Relaxed point defects in CaBiTaO5 (Pbca)

Each is one defect in a periodic cell, named by the atoms that it adds and removes. Nearby atoms may have rearranged, and its site needn't be the most stable one. Unless it was free, the lattice is the bulk crystal's, which may come from another functional.

Bi in place of one O atom (Bi17Ca16O79Ta16, charge +4, atomic moments summing to 0.9 μB), loosely relaxed in r2SCAN:
128
Lattice="-10.9639 0 0 -5.4819 0 10.4182 0 16.0822 0" pbc="T T T"
O -3.917 2.28 0.001
O -6.695 5.747 0.036
O -9.765 7.593 0.032
O -1.556 13.812 0.022
O -9.348 15.518 0.003
O -3.931 15.615 0.023
O -9.34 2.201 0.11
O -1.298 5.787 0.109
O -4.272 7.525 0.077
O -6.949 13.78 0.053
Bi -7.981 4.13 1.034
Ca -10.85 0.819 1.16
Ta -11.137 6.903 1.167
Ta -8 14.819 1.201
Ta -2.616 14.833 1.203
Ta -5.595 6.867 1.251
Ca -5.31 1.078 1.388
Ca -2.874 9.142 1.423
Ca -8.37 9.152 1.389
Bi -10.722 11.941 1.503
Bi -5.243 11.92 1.52
Bi -2.947 3.927 1.578
O -10.25 5.094 1.551
O -5.008 5.136 1.9
O -3.268 13.223 1.998
O -8.72 13.255 2.023
O -1.168 2.595 2.092
O -6.87 2.695 2.278
O -6.866 10.69 2.344
O -1.372 10.713 2.319
O -6.788 15.645 2.442
O -1.368 15.653 2.42
O -6.94 7.574 2.462
O -1.428 7.591 2.457
O -9.692 7.556 2.687
O -4.197 7.553 2.723
O -4.072 15.682 2.736
O -9.565 15.764 2.721
O -4.065 2.688 2.923
Bi -10.427 3.471 2.9
O -9.606 10.701 2.859
O -4.119 10.689 2.896
O -7.865 5.095 3.092
O -11.466 13.261 3.214
O -5.99 13.206 3.258
O -2.167 5.111 3.385
Bi -5.727 3.89 3.702
Bi -7.978 11.91 3.709
Bi -2.497 11.911 3.706
Ca -7.927 0.979 3.822
Ca -2.583 1.1 3.793
Ca -11.091 9.122 3.78
Ca -5.618 9.11 3.795
Ta -8.422 6.762 3.918
Ta -10.797 14.901 3.924
Ta -2.947 6.799 4.041
Ta -5.273 14.83 3.97
O -9.608 5.713 5.051
O -12.451 7.325 5.142
O -7.057 7.313 5.106
O -4.193 13.826 5.131
O -9.768 13.924 5.146
O -6.605 15.594 5.137
O -12.07 15.744 5.131
O -9.725 0.647 5.231
O -6.601 2.253 5.204
O -12.246 2.356 5.248
O -3.981 5.723 5.197
O -3.844 8.434 5.231
O -12.478 10.187 5.232
O -6.963 10.206 5.238
O -4.249 0.506 5.326
Bi -11.722 4.553 5.265
O -9.345 8.473 5.254
Ta -11.132 1.204 6.374
Ta -5.64 1.167 6.446
Ta -8.049 9.273 6.44
Ta -13.547 9.251 6.451
Ca -5.35 6.918 6.623
Ca -13.843 15 6.602
Ca -8.369 14.974 6.597
Bi -8.261 4.158 6.721
Ca -10.696 7.126 6.663
Bi -10.731 12.214 6.693
Bi -5.248 12.173 6.675
O -10.498 3.045 6.91
Bi -14.243 3.974 6.983
O -8.728 10.921 7.113
O -14.212 10.884 7.155
O -5.125 2.843 7.327
O -12.259 5.324 7.462
O -12.352 13.429 7.526
O -6.873 13.396 7.505
O -6.947 0.413 7.632
O -12.401 0.48 7.647
O -6.816 8.432 7.65
O -6.752 5.36 7.689
O -12.292 8.459 7.671
O -9.733 0.544 7.896
O -15.04 8.434 7.92
O -15.141 0.445 7.984
O -9.504 5.42 7.976
O -9.529 8.522 7.998
O -15.095 13.399 8.033
O -9.602 13.43 8.049
O -7.807 2.88 8.442
O -15.068 5.286 8.386
O -11.46 10.913 8.442
O -5.99 10.872 8.402
O -13.189 2.886 8.612
Bi -11.038 4.14 8.807
Bi -13.474 12.194 8.889
Bi -7.988 12.182 8.882
Ca -5.652 14.909 8.943
Ca -13.535 6.981 9.009
Ca -8.053 6.975 9.025
Ca -11.123 14.975 8.981
Ta -8.44 1.202 9.191
Bi -5.833 4.128 9.185
Ta -10.796 9.297 9.216
Ta -5.289 9.258 9.171
Ta -13.857 1.156 9.253
O -7.065 0.434 10.238
O -12.477 0.429 10.33
O -15.206 10.302 10.328
O -12.105 8.476 10.371
O -6.608 8.483 10.374
O -9.744 10.283 10.409

Bi in place of one O atom (Bi17Ca16O79Ta16, charge +6, atomic moments summing to 0.9 μB), loosely relaxed in r2SCAN:
128
Lattice="-10.9639 0 0 -5.4819 0 10.4182 0 16.0822 0" pbc="T T T"
O -4.296 7.648 0.011
O -9.744 7.729 0.03
O -6.616 8.681 0.016
O -1.27 5.878 0.081
O -1.594 13.842 0.065
O -7.05 13.874 0.056
O -9.373 15.683 0.067
O -3.93 15.66 0.115
Ta -11.148 7.033 1.12
Ta -5.644 6.96 1.229
Ca -10.771 1.088 1.309
Bi -3.131 3.994 1.285
Ta -8.04 14.954 1.257
Ta -2.606 14.969 1.317
Ca -5.313 1.128 1.433
Bi -8.253 3.858 1.369
Ca -8.353 9.308 1.431
Ca -2.852 9.269 1.439
Bi -10.731 12.057 1.527
O -10.261 5.274 1.555
Bi -5.279 12.047 1.641
O -1.35 2.821 1.781
O -5.097 5.288 2.004
O -8.715 13.295 2.01
O -3.26 13.302 2.035
O -6.752 2.689 2.419
O -1.383 10.824 2.358
O -6.944 7.671 2.517
O -1.382 7.748 2.456
O -6.86 10.773 2.537
O -6.798 15.731 2.506
O -1.325 15.785 2.504
O -9.521 2.694 2.645
O -9.669 7.66 2.675
O -4.17 7.708 2.723
O -4.001 2.802 2.838
O -9.539 15.719 2.768
O -4.024 15.748 2.78
O -9.616 10.812 2.883
Bi -11.163 4.04 3.003
O -2.272 5.297 3.023
O -4.118 10.802 2.951
O -11.477 13.343 3.21
O -7.822 5.198 3.271
O -6.01 13.323 3.312
Bi -5.625 3.964 3.708
Bi -2.489 12.041 3.738
Bi -8.059 12.094 3.736
Ca -8.061 1.18 3.844
Ca -5.583 9.246 3.848
Ca -11.116 9.265 3.765
Ca -2.569 1.217 3.862
Ta -2.888 6.849 3.911
Ta -8.43 6.866 3.855
Ta -10.804 14.961 4.005
Ta -5.304 14.97 4.025
O -9.665 5.82 5.02
O -3.921 5.82 5.093
O -12.426 7.456 5.133
O -7.094 7.623 5.176
O -9.869 13.855 5.25
O -4.275 13.924 5.196
O -12.133 15.717 5.185
O -6.623 15.715 5.207
O -9.747 0.479 5.307
O -4.308 0.643 5.289
O -9.478 8.409 5.263
O -3.823 8.605 5.26
O -12.401 10.306 5.338
O -12.069 2.323 5.351
O -6.781 2.371 5.459
O -7.353 10.49 5.707
Ca -11.065 4.219 5.863
Ta -7.94 8.93 6.416
Ta -11.103 1.116 6.488
Ta -5.661 1.222 6.509
Ta -13.539 9.344 6.473
Bi -10.807 7.102 6.589
Ca -13.845 15.002 6.626
Ca -8.346 14.973 6.62
Ca -5.203 6.9 6.659
Bi -10.725 12.238 6.744
Bi -5.244 12.239 6.738
Bi -14.126 4.027 6.827
Bi -8.091 3.994 6.817
O -14.226 10.947 7.187
O -10.359 2.764 7.306
O -5.021 2.89 7.336
O -12.238 5.34 7.417
O -12.309 13.393 7.486
O -6.842 13.45 7.612
O -12.386 0.389 7.745
O -6.931 0.447 7.742
O -6.721 5.356 7.658
O -6.684 8.333 7.704
O -12.192 8.412 7.677
O -9.611 5.458 7.915
O -14.941 8.502 7.942
O -9.381 8.788 7.872
O -9.639 0.335 7.976
O -15.126 0.442 7.954
O -15.07 13.433 8.119
O -14.995 5.368 8.212
O -9.552 13.334 8.164
O -6.016 10.883 8.417
O -13.091 2.896 8.47
O -11.481 10.873 8.467
O -7.667 2.897 8.594
Bi -11.167 4.159 8.996
Bi -13.471 12.224 8.965
Ca -5.613 15.006 9.047
Ca -13.546 6.999 9.067
Ca -8.05 6.958 9.053
Bi -7.863 12.326 9.114
Ca -11.094 14.952 9.077
Ta -13.834 1.194 9.196
Ta -8.412 1.155 9.225
Bi -5.65 4.163 9.177
Ta -5.224 9.321 9.194
Ta -10.718 9.369 9.311
O -14.877 2.342 10.293
O -9.51 2.277 10.319
O -15.153 10.421 10.311
O -7.079 0.435 10.375
O -12.517 0.529 10.403
O -12.08 5.909 10.392
O -6.604 8.592 10.363
O -9.685 10.425 10.415

Bi in place of one O atom (Bi17Ca16O79Ta16, charge -2, atomic moments summing to 0.7 μB), loosely relaxed in r2SCAN:
128
Lattice="-10.9639 0 0 -5.4819 0 10.4182 0 16.0822 0" pbc="T T T"
O -4.46 7.568 0.032
O -4.347 10.309 0.021
O -6.982 13.738 0.13
O -1.484 13.756 0.142
O -9.399 15.454 0.052
O -3.923 15.486 0.095
O -1.482 5.793 0.263
O -6.965 5.899 0.329
Ta -11.253 6.855 1.217
Ta -2.544 14.847 1.247
Ta -5.718 6.871 1.306
Ta -8.044 14.838 1.253
Ca -10.841 1.098 1.425
Ca -5.357 1.089 1.413
Ca -2.949 9.197 1.445
Ca -8.381 9.286 1.383
Bi -8.388 3.939 1.458
Bi -2.92 3.893 1.457
Bi -10.748 11.961 1.467
Bi -5.271 11.998 1.558
O -10.446 5.241 1.89
O -4.958 5.25 1.989
O -8.753 13.237 2.057
O -3.268 13.255 2.062
O -1.359 2.647 2.294
O -6.817 2.707 2.323
O -1.426 10.762 2.304
O -6.878 10.757 2.361
O -1.467 7.697 2.499
O -9.672 7.776 2.544
O -6.942 7.798 2.482
O -6.829 15.692 2.499
O -1.331 15.672 2.531
O -4.216 7.703 2.743
O -9.547 15.691 2.698
O -4.09 15.712 2.771
O -9.537 2.729 2.871
O -4.081 2.689 2.877
O -9.644 10.753 2.89
O -4.155 10.766 2.954
O -7.689 5.314 3.084
O -2.27 5.226 3.168
O -11.477 13.206 3.181
O -6.04 13.256 3.258
Bi -5.665 3.927 3.7
Bi -11.123 4.011 3.655
Ca -11.16 9.177 3.745
Bi -2.51 11.968 3.74
Ca -8.084 1.132 3.831
Ca -2.617 1.129 3.811
Ta -8.473 6.946 3.802
Bi -8.026 11.912 3.796
Ca -5.675 9.192 3.867
Ta -10.711 14.792 3.94
Ta -2.995 6.811 3.96
Ta -5.319 14.879 4
O -9.754 5.846 4.611
O -9.648 13.673 5.044
O -4.081 5.768 5.066
O -7.107 7.552 5.089
O -9.498 8.51 5.143
O -4.266 13.786 5.13
O -9.757 0.21 5.219
O -6.619 2.21 5.227
O -12.642 7.482 5.174
O -12.521 10.239 5.226
O -12.084 15.356 5.206
O -6.662 15.562 5.163
O -4.294 0.455 5.322
O -3.986 8.526 5.303
O -7.123 10.156 5.321
O -12.247 1.951 5.455
Bi -7.778 4.885 6.215
Ta -11.176 0.76 6.416
Ta -8.145 8.954 6.441
Ta -13.562 9.21 6.429
Ta -5.637 1.2 6.471
Ca -10.844 6.908 6.524
Ca -13.921 14.875 6.635
Ca -8.357 14.89 6.593
Bi -10.213 3.464 6.709
Ca -5.253 6.92 6.665
Bi -10.738 12.082 6.705
Bi -5.285 12.087 6.7
Bi -13.611 4.182 6.905
O -8.684 6.635 6.964
O -8.757 10.836 7.116
O -14.206 10.893 7.148
O -4.983 2.823 7.253
O -6.893 13.335 7.53
O -12.282 8.462 7.646
O -12.378 13.339 7.562
O -6.93 0.367 7.667
O -6.734 8.438 7.712
O -12.416 0.158 7.752
O -9.685 0.389 7.916
O -6.616 5.419 7.939
O -12.187 5.486 7.944
O -14.999 8.471 7.95
O -4.195 0.315 7.973
O -9.588 8.62 7.99
O -9.627 13.349 8.026
O -14.914 5.339 8.102
O -15.144 13.342 8.054
O -13.218 2.691 8.423
O -5.985 10.884 8.443
O -11.503 10.925 8.473
O -7.416 2.754 8.841
Bi -8.026 12.022 8.813
Bi -13.511 12.132 8.901
Bi -5.524 4.02 9.044
Ca -5.668 14.894 9.026
Ca -13.557 6.981 9.081
Ca -8.087 6.982 9.079
Ca -11.1 14.865 9.089
Ta -13.883 1.092 9.202
Ta -8.336 1.188 9.204
Ta -5.367 9.175 9.183
Ta -10.863 9.277 9.237
Bi -11.017 4.189 9.399
O -9.504 2.157 10.337
O -15.484 7.492 10.319
O -12.279 8.616 10.322
O -12.537 0.391 10.389
O -7.064 0.37 10.39
O -14.928 2.116 10.377
O -6.778 8.583 10.364
O -15.301 10.255 10.363

Bi in place of one Ca atom (Bi17Ca15O80Ta16, charge +3), loosely relaxed in r2SCAN:
128
Lattice="-10.9639 0 0 -5.4819 0 10.4182 0 16.0822 0" pbc="T T T"
O -1.215 5.769 0.05
O -6.754 5.757 0.115
O -4.306 7.523 0.07
O -9.78 7.552 0.072
O -7.044 13.856 0.055
O -1.468 13.877 0.108
O -3.798 15.583 0.05
O -9.496 15.699 0.161
Ta -11.135 6.84 1.204
Ta -5.657 6.845 1.226
Ta -8.037 14.898 1.235
Ta -2.562 14.843 1.27
Bi -10.808 1.148 1.392
Ca -5.322 1.122 1.405
Bi -8.366 3.999 1.448
Ca -2.886 9.139 1.403
Ca -8.37 9.158 1.402
Bi -3.033 3.954 1.453
Bi -5.249 11.927 1.504
Bi -10.718 11.952 1.515
O -10.406 5.186 1.946
O -4.943 5.169 1.939
O -3.27 13.246 1.993
O -8.775 13.381 2.101
O -1.257 2.625 2.206
O -6.822 2.708 2.333
O -6.883 10.742 2.333
O -1.38 10.747 2.322
O -1.272 15.87 2.409
O -6.895 7.632 2.473
O -1.413 7.615 2.461
O -6.839 15.716 2.462
O -9.615 2.579 2.697
O -9.635 7.654 2.737
O -9.649 15.879 2.708
O -4.148 7.6 2.753
O -4.057 15.694 2.759
O -4.056 2.704 2.861
O -4.131 10.719 2.886
O -9.613 10.773 2.919
O -2.165 5.131 3.223
O -7.741 5.167 3.198
O -5.988 13.262 3.207
O -11.555 13.373 3.174
Bi -11.17 3.968 3.648
Bi -5.697 3.925 3.708
Bi -7.962 11.947 3.75
Bi -2.509 11.92 3.728
Ca -8.035 1.137 3.836
Ca -2.638 1.138 3.847
Ca -11.107 9.148 3.809
Ca -5.626 9.131 3.818
Ta -8.411 6.846 3.976
Ta -2.88 6.811 3.977
Ta -10.787 14.891 4.023
Ta -5.296 14.859 3.999
O -9.484 5.753 5.103
O -12.506 7.526 5.117
O -7.05 7.516 5.127
O -9.713 13.851 5.125
O -12.159 15.557 5.128
O -6.655 15.592 5.13
O -12.152 2.252 5.209
O -3.899 5.729 5.161
O -12.516 10.272 5.239
O -4.255 13.824 5.163
O -9.781 0.515 5.301
O -4.29 0.496 5.312
O -6.671 2.268 5.261
O -9.396 8.486 5.278
O -3.906 8.468 5.275
O -7.025 10.27 5.253
Ta -11.137 1.245 6.429
Ta -5.653 1.2 6.439
Ta -13.545 9.224 6.435
Ta -8.059 9.226 6.441
Ca -10.817 6.925 6.604
Ca -5.325 6.925 6.59
Ca -13.848 14.928 6.619
Ca -8.356 14.959 6.626
Bi -13.958 4.15 6.726
Bi -8.474 4.153 6.685
Bi -10.732 12.142 6.736
Bi -5.253 12.139 6.721
O -4.952 2.798 7.224
O -10.508 2.859 7.207
O -14.212 10.872 7.189
O -8.728 10.871 7.211
O -6.844 5.342 7.498
O -12.324 5.349 7.562
O -12.342 13.387 7.568
O -6.87 13.378 7.551
O -6.888 0.381 7.695
O -12.416 0.469 7.684
O -12.305 8.422 7.661
O -6.817 8.42 7.661
O -15.103 0.32 7.975
O -9.628 0.425 7.983
O -15.044 8.442 7.959
O -9.559 8.425 7.954
O -15.078 5.369 8.074
O -9.574 5.353 8.083
O -15.089 13.36 8.094
O -9.611 13.385 8.084
O -7.74 2.841 8.403
O -11.467 10.862 8.418
O -6.003 10.866 8.43
O -13.319 2.893 8.624
Bi -5.729 4.148 8.897
Bi -11.194 4.16 8.93
Bi -13.474 12.125 8.901
Bi -7.99 12.142 8.905
Ca -13.561 6.935 9.021
Ca -8.07 6.928 9.012
Ca -5.624 14.913 8.987
Ca -11.093 14.955 9.012
Ta -13.869 1.166 9.148
Ta -8.358 1.222 9.17
Ta -10.792 9.226 9.191
Ta -5.321 9.237 9.197
O -12.562 0.48 10.346
O -6.663 8.497 10.346
O -6.887 0.607 10.366
O -15.133 2.211 10.361
O -9.407 2.237 10.371
O -12.135 8.492 10.351
O -15.272 10.296 10.399
O -9.756 10.269 10.371

Bi in place of one Ca atom (Bi17Ca15O80Ta16, charge +2, atomic moments summing to 0.9 μB), loosely relaxed in r2SCAN:
128
Lattice="-10.9639 0 0 -5.4819 0 10.4182 0 16.0822 0" pbc="T T T"
O -6.727 5.772 0.089
O -1.214 5.777 0.052
O -9.778 7.548 0.079
O -4.301 7.532 0.077
O -7.003 13.831 0.056
O -1.514 13.865 0.073
O -9.434 15.633 0.113
O -3.876 15.585 0.067
Ta -11.136 6.842 1.213
Ta -5.655 6.845 1.227
Ta -8.027 14.873 1.221
Ta -2.589 14.856 1.247
Ca -5.331 1.12 1.399
Bi -10.813 1.155 1.401
Ca -2.886 9.147 1.403
Ca -8.37 9.158 1.401
Bi -8.395 3.987 1.485
Bi -3.025 3.953 1.478
Bi -5.248 11.935 1.503
Bi -10.723 11.953 1.511
O -10.431 5.2 1.976
O -4.956 5.19 1.97
O -3.269 13.248 1.998
O -8.756 13.319 2.05
O -6.828 2.711 2.333
O -1.309 2.676 2.279
O -6.879 10.738 2.334
O -1.387 10.743 2.326
O -1.321 15.793 2.431
O -6.893 7.642 2.467
O -1.409 7.634 2.46
O -6.836 15.712 2.454
O -9.63 7.66 2.745
O -9.617 15.798 2.733
O -9.597 2.659 2.79
O -4.147 7.631 2.753
O -4.076 15.699 2.756
O -4.073 2.705 2.871
O -4.133 10.727 2.888
O -9.615 10.757 2.901
O -7.727 5.187 3.216
O -2.198 5.165 3.224
O -11.517 13.312 3.204
O -6.001 13.257 3.206
Bi -5.706 3.921 3.718
Bi -11.19 3.977 3.693
Bi -7.971 11.95 3.731
Bi -2.509 11.931 3.723
Ca -8.048 1.127 3.827
Ca -2.631 1.129 3.839
Ca -5.629 9.144 3.814
Ca -11.11 9.152 3.809
Ta -2.899 6.827 3.982
Ta -8.405 6.85 3.983
Ta -10.79 14.875 4.017
Ta -5.309 14.865 3.99
O -9.472 5.77 5.121
O -12.515 7.536 5.122
O -7.045 7.534 5.13
O -9.723 13.845 5.149
O -12.155 15.569 5.126
O -6.665 15.591 5.124
O -12.169 2.254 5.236
O -3.932 5.76 5.156
O -12.506 10.28 5.249
O -4.266 13.823 5.155
O -9.782 0.511 5.295
O -4.295 0.489 5.306
O -6.679 2.26 5.261
O -9.4 8.505 5.284
O -3.915 8.496 5.282
O -7.02 10.281 5.256
Ta -11.133 1.23 6.429
Ta -5.65 1.203 6.439
Ta -13.54 9.231 6.435
Ta -8.057 9.234 6.44
Ca -10.817 6.929 6.607
Ca -5.329 6.93 6.598
Ca -13.851 14.931 6.609
Ca -8.354 14.96 6.624
Bi -13.949 4.14 6.714
Bi -8.468 4.145 6.688
Bi -10.724 12.144 6.726
Bi -5.251 12.146 6.714
O -10.474 2.847 7.202
O -4.953 2.813 7.215
O -14.215 10.869 7.196
O -8.73 10.869 7.211
O -12.318 5.347 7.547
O -6.835 5.343 7.512
O -12.346 13.377 7.549
O -6.869 13.377 7.547
O -12.392 0.418 7.669
O -6.881 0.381 7.681
O -12.304 8.421 7.664
O -6.819 8.422 7.664
O -15.098 0.341 7.968
O -9.628 0.403 7.969
O -15.044 8.432 7.962
O -9.56 8.423 7.959
O -15.063 5.355 8.083
O -9.57 5.351 8.08
O -15.09 13.366 8.087
O -9.608 13.379 8.087
O -7.726 2.839 8.401
O -11.47 10.864 8.419
O -5.998 10.868 8.427
O -13.243 2.857 8.513
Bi -11.193 4.149 8.92
Bi -5.724 4.141 8.9
Bi -13.47 12.135 8.902
Bi -7.985 12.151 8.915
Ca -13.56 6.932 9.021
Ca -8.072 6.928 9.014
Ca -5.624 14.927 8.995
Ca -11.096 14.952 9.005
Ta -13.842 1.167 9.143
Ta -8.385 1.227 9.168
Ta -10.793 9.233 9.191
Ta -5.317 9.24 9.194
O -12.525 0.472 10.327
O -14.997 2.234 10.344
O -12.139 8.511 10.346
O -6.664 8.511 10.342
O -6.984 0.552 10.35
O -9.43 2.25 10.359
O -15.257 10.294 10.387
O -9.754 10.277 10.37

Bi in place of one Ta atom (Bi17Ca16O80Ta15, charge -2), loosely relaxed in r2SCAN:
128
Lattice="-10.9639 0 0 -5.4819 0 10.4182 0 16.0822 0" pbc="T T T"
O -1.523 13.825 0.047
O -6.736 5.829 0.088
O -1.249 5.821 0.087
O -9.782 7.577 0.066
O -4.305 7.551 0.093
O -7.028 13.819 0.067
O -7.134 0.519 0.153
O -3.928 15.565 0.156
Ta -11.11 6.836 1.227
Ta -5.664 6.839 1.238
Ta -8.061 14.931 1.222
Ta -2.548 14.872 1.245
Ca -10.797 1.139 1.334
Ca -5.322 1.099 1.429
Ca -8.361 9.162 1.414
Ca -2.862 9.167 1.428
Bi -8.468 3.852 1.461
Bi -3.006 3.934 1.454
Bi -10.709 12.003 1.511
Bi -5.228 11.962 1.533
O -10.374 5.223 1.889
O -4.988 5.228 2.018
O -8.704 13.222 1.974
O -3.23 13.238 2.006
O -1.339 2.74 2.191
O -6.855 10.729 2.34
O -1.371 10.747 2.341
O -6.824 2.671 2.351
O -1.308 15.751 2.42
O -6.872 7.676 2.482
O -1.372 7.667 2.468
O -6.787 15.628 2.516
O -9.541 15.65 2.607
O -9.589 2.648 2.845
O -4.09 2.702 2.85
O -9.603 7.664 2.763
O -4.116 7.681 2.766
O -4.063 15.67 2.785
O -9.605 10.739 2.87
O -4.103 10.754 2.907
O -2.227 5.218 3.183
O -5.976 13.211 3.239
O -11.463 13.269 3.154
O -7.698 5.2 3.256
Bi -11.25 3.886 3.694
Bi -5.733 3.892 3.72
Bi -7.987 11.982 3.687
Bi -2.45 11.996 3.711
Ca -8.094 1.086 3.782
Ca -2.617 1.13 3.779
Ca -11.094 9.159 3.807
Ca -5.607 9.164 3.816
Ta -8.373 6.826 3.985
Ta -2.895 6.833 3.979
Ta -10.78 14.948 4.003
Ta -5.329 14.876 3.998
O -12.298 15.457 5.016
O -9.796 0.326 5.094
O -12.394 2.553 5.083
O -3.947 5.799 5.149
O -12.514 7.548 5.135
O -7.033 7.544 5.148
O -9.818 13.757 5.145
O -6.72 2.23 5.227
O -9.44 5.827 5.179
O -4.316 13.793 5.179
O -6.679 15.56 5.154
O -4.331 0.487 5.275
O -3.918 8.542 5.3
O -9.401 8.566 5.301
O -12.468 10.287 5.273
O -6.973 10.288 5.269
Ta -5.67 1.211 6.442
Ta -13.527 9.245 6.442
Ta -8.03 9.251 6.435
Bi -11.286 1.231 6.499
Ca -10.806 6.947 6.624
Ca -5.31 6.923 6.627
Ca -13.913 14.911 6.627
Ca -8.437 14.979 6.575
Bi -13.916 4.084 6.706
Bi -8.417 4.203 6.703
Bi -10.73 12.13 6.692
Bi -5.26 12.155 6.707
O -10.305 3.096 7.143
O -5.027 2.888 7.155
O -14.217 10.87 7.198
O -8.696 10.883 7.199
O -12.305 5.354 7.539
O -12.366 13.313 7.491
O -6.896 13.389 7.517
O -6.949 0.407 7.633
O -6.791 5.425 7.624
O -12.294 8.428 7.675
O -6.795 8.444 7.668
O -4.297 0.444 7.939
O -12.654 0.023 8.028
O -15.029 8.422 7.957
O -9.548 8.455 7.972
O -9.586 0.334 8.054
O -15.018 5.336 8.138
O -9.527 5.448 8.11
O -15.12 13.372 8.095
O -9.626 13.361 8.076
O -13.086 2.648 8.286
O -7.691 2.874 8.443
O -11.464 10.873 8.469
O -5.983 10.894 8.46
Bi -11.118 4.143 8.852
Bi -5.69 4.141 8.939
Bi -13.473 12.167 8.923
Bi -7.985 12.164 8.912
Ca -13.551 6.923 9.018
Ca -8.049 6.973 9.038
Ca -5.678 14.967 8.979
Ca -11.086 14.895 9.075
Ta -13.871 1.07 9.17
Ta -8.36 1.232 9.179
Ta -10.779 9.251 9.221
Ta -5.283 9.257 9.201
O -7.025 0.475 10.306
O -14.874 2.304 10.326
O -6.655 8.585 10.342
O -15.157 10.292 10.331
O -9.437 2.241 10.377
O -12.148 8.559 10.353
O -9.718 10.288 10.388
O -14.884 15.566 10.388

Bi in place of one Ta atom (Bi17Ca16O80Ta15, charge -1, atomic moments summing to 0.9 μB), relaxed in r2SCAN:
128
Lattice="-10.9639 0 0 -5.4819 0 10.4182 0 16.0822 0" pbc="T T T"
O -1.52 13.824 0.049
O -9.411 15.585 0.018
O -7.103 0.503 0.058
O -6.726 5.822 0.085
O -1.234 5.811 0.077
O -9.779 7.566 0.078
O -4.3 7.551 0.092
O -7.025 13.829 0.053
O -3.925 15.564 0.125
Ta -11.119 6.838 1.23
Ta -5.658 6.844 1.238
Ta -8.061 14.909 1.218
Ta -2.559 14.864 1.235
Ca -10.805 1.131 1.358
Ca -5.328 1.104 1.412
Ca -8.364 9.159 1.409
Ca -2.874 9.159 1.416
Bi -8.46 3.897 1.485
Bi -2.994 3.93 1.474
Bi -10.72 11.976 1.5
Bi -5.237 11.958 1.517
O -10.409 5.216 1.94
O -4.98 5.221 2.008
O -8.721 13.229 1.97
O -3.241 13.234 2
O -1.345 2.722 2.248
O -6.825 2.687 2.338
O -6.864 10.731 2.335
O -1.382 10.737 2.338
O -1.319 15.726 2.427
O -6.878 7.67 2.477
O -1.384 7.662 2.465
O -6.803 15.656 2.485
O -9.547 15.664 2.667
O -9.611 7.661 2.762
O -4.127 7.671 2.764
O -4.076 15.676 2.769
O -9.581 2.672 2.853
O -4.093 2.701 2.858
O -9.611 10.736 2.869
O -4.119 10.745 2.893
O -7.707 5.203 3.236
O -2.228 5.21 3.201
O -5.989 13.224 3.224
O -11.476 13.252 3.169
Bi -11.228 3.898 3.694
Bi -5.723 3.905 3.713
Bi -7.991 11.974 3.69
Bi -2.475 11.974 3.71
Ca -8.076 1.107 3.782
Ca -2.621 1.114 3.78
Ca -11.1 9.157 3.81
Ca -5.616 9.162 3.817
Ta -8.378 6.836 3.986
Ta -2.901 6.835 3.984
Ta -10.794 14.905 3.973
Ta -5.33 14.873 3.989
O -12.253 15.498 5.045
O -9.784 0.374 5.13
O -12.514 7.549 5.132
O -7.03 7.549 5.14
O -9.788 13.785 5.133
O -6.682 15.574 5.134
O -6.708 2.239 5.243
O -12.367 2.468 5.154
O -9.429 5.814 5.178
O -3.952 5.799 5.153
O -4.31 13.804 5.171
O -4.324 0.482 5.28
O -3.916 8.542 5.297
O -9.398 8.552 5.295
O -12.469 10.29 5.273
O -6.984 10.294 5.27
Ta -5.66 1.209 6.441
Ta -13.526 9.246 6.44
Ta -8.036 9.25 6.435
Bi -11.224 1.213 6.478
Ca -10.809 6.938 6.622
Ca -5.316 6.926 6.623
Ca -13.898 14.92 6.617
Ca -8.403 14.962 6.582
Bi -13.922 4.107 6.717
Bi -8.426 4.185 6.705
Bi -10.734 12.142 6.698
Bi -5.254 12.155 6.706
O -4.997 2.863 7.182
O -10.354 3.056 7.17
O -14.213 10.872 7.201
O -8.714 10.878 7.2
O -12.362 13.342 7.516
O -6.885 13.382 7.521
O -6.918 0.391 7.643
O -12.308 5.361 7.555
O -6.8 5.4 7.596
O -12.296 8.427 7.673
O -6.804 8.438 7.668
O -12.549 0.164 7.893
O -9.592 0.347 8.018
O -4.233 0.412 7.951
O -15.034 8.424 7.96
O -9.552 8.441 7.968
O -15.031 5.343 8.131
O -9.539 5.411 8.109
O -15.109 13.372 8.095
O -9.619 13.37 8.073
O -13.124 2.73 8.354
O -7.688 2.857 8.434
O -11.464 10.873 8.446
O -5.989 10.885 8.448
Bi -11.152 4.15 8.895
Bi -5.696 4.139 8.937
Bi -13.473 12.158 8.922
Bi -7.987 12.159 8.909
Ca -13.552 6.93 9.022
Ca -8.056 6.957 9.033
Ca -5.659 14.962 8.993
Ca -11.087 14.909 9.055
Ta -13.881 1.137 9.185
Ta -8.36 1.227 9.183
Ta -10.782 9.25 9.208
Ta -5.294 9.252 9.197
O -7.026 0.485 10.316
O -14.902 2.29 10.33
O -6.656 8.564 10.342
O -15.182 10.293 10.341
O -9.433 2.24 10.371
O -12.142 8.553 10.35
O -9.724 10.29 10.375
